Relaxed crystal structures

Ni3AlO6 (P-3m1), relaxed in r2SCAN+U:
{"group": "P-3m1", "cell": {"a": 5.686, "c": 14.122}, "sites": [["Ni", "1a", 0, 0, 0], ["Ni", "2d", "1/3", "2/3", 0.3283], ["Ni", "3f", 0.5, 0, 0.5], ["Ni", "6i", 0.1695, 0.8305, 0.1654], ["Al", "2c", 0, 0, 0.3698], ["Al", "2d", "1/3", "2/3", 0.9474], ["O", "2c", 0, 0, 0.247], ["O", "2d", "1/3", "2/3", 0.0719], ["O", "2d", "1/3", "2/3", 0.5599], ["O", "6i", 0.1599, 0.8401, 0.9076], ["O", "6i", 0.173, 0.827, 0.4132], ["O", "6i", 0.4785, 0.5215, 0.2394]]}

CuNi3O6 (Cmmm), relaxed in r2SCAN:
{"group": "Cmmm", "cell": {"a": 6.845, "b": 9.354, "c": 2.839}, "sites": [["Cu", "2a", 0, 0, 0], ["Ni", "2b", 0.5, 0, 0], ["Ni", "4f", 0.25, 0.25, 0.5], ["O", "4j", 0, 0.1518, 0.5], ["O", "8p", 0.1931, 0.3712, 0]]}

CuNi3O6 (P-1), relaxed in r2SCAN:
{"group": "P-1", "cell": {"a": 4.888, "b": 4.889, "c": 5.119, "alpha": 91.41, "beta": 103.84, "gamma": 119.45}, "sites": [["Cu", "1a", 0, 0, 0], ["Ni", "1h", 0.5, 0.5, 0.5], ["Ni", "2i", 0.166, 0.8293, 0.51], ["O", "2i", 0.1059, 0.4648, 0.3102], ["O", "2i", 0.2098, 0.1757, 0.7205], ["O", "2i", 0.4049, 0.1197, 0.3026]]}

Ni3AlO6 (P21/m), relaxed in r2SCAN:
{"group": "P2_1/m", "cell": {"a": 4.823, "b": 8.604, "c": 4.954, "beta": 110.52}, "sites": [["Ni", "2e", 0.0184, 0.25, 0.263], ["Ni", "4f", 0.0086, 0.0852, 0.7606], ["Al", "2e", 0.508, 0.25, 0.7681], ["O", "2e", 0.2703, 0.25, 0.9899], ["O", "2e", 0.7652, 0.25, 0.5565], ["O", "4f", 0.2073, 0.599, 0.9948], ["O", "4f", 0.2319, 0.1002, 0.5248]]}

CuNi3O6 (Cmmm), relaxed in r2SCANh:
{"group": "Cmmm", "cell": {"a": 6.844, "b": 9.327, "c": 2.815}, "sites": [["Cu", "2a", 0, 0, 0], ["Ni", "2b", 0.5, 0, 0], ["Ni", "4f", 0.25, 0.25, 0.5], ["O", "4j", 0, 0.1532, 0.5], ["O", "8p", 0.1928, 0.3705, 0]]}

CuNi3O6 (P-1), relaxed in r2SCANh:
{"group": "P-1", "cell": {"a": 4.887, "b": 4.863, "c": 5.149, "alpha": 90.17, "beta": 104.75, "gamma": 119.28}, "sites": [["Cu", "1a", 0, 0, 0], ["Ni", "1h", 0.5, 0.5, 0.5], ["Ni", "2i", 0.1649, 0.8286, 0.5122], ["O", "2i", 0.1073, 0.473, 0.3131], ["O", "2i", 0.2097, 0.1693, 0.72], ["O", "2i", 0.4002, 0.1215, 0.305]]}

GdNi7O12 (Im-3), relaxed in r2SCAN:
{"group": "Im-3", "cell": {"a": 7.162}, "sites": [["Gd", "2a", 0, 0, 0], ["Ni", "6b", 0, 0.5, 0.5], ["Ni", "8c", 0.25, 0.25, 0.25], ["O", "24g", 0, 0.1755, 0.3095]]}
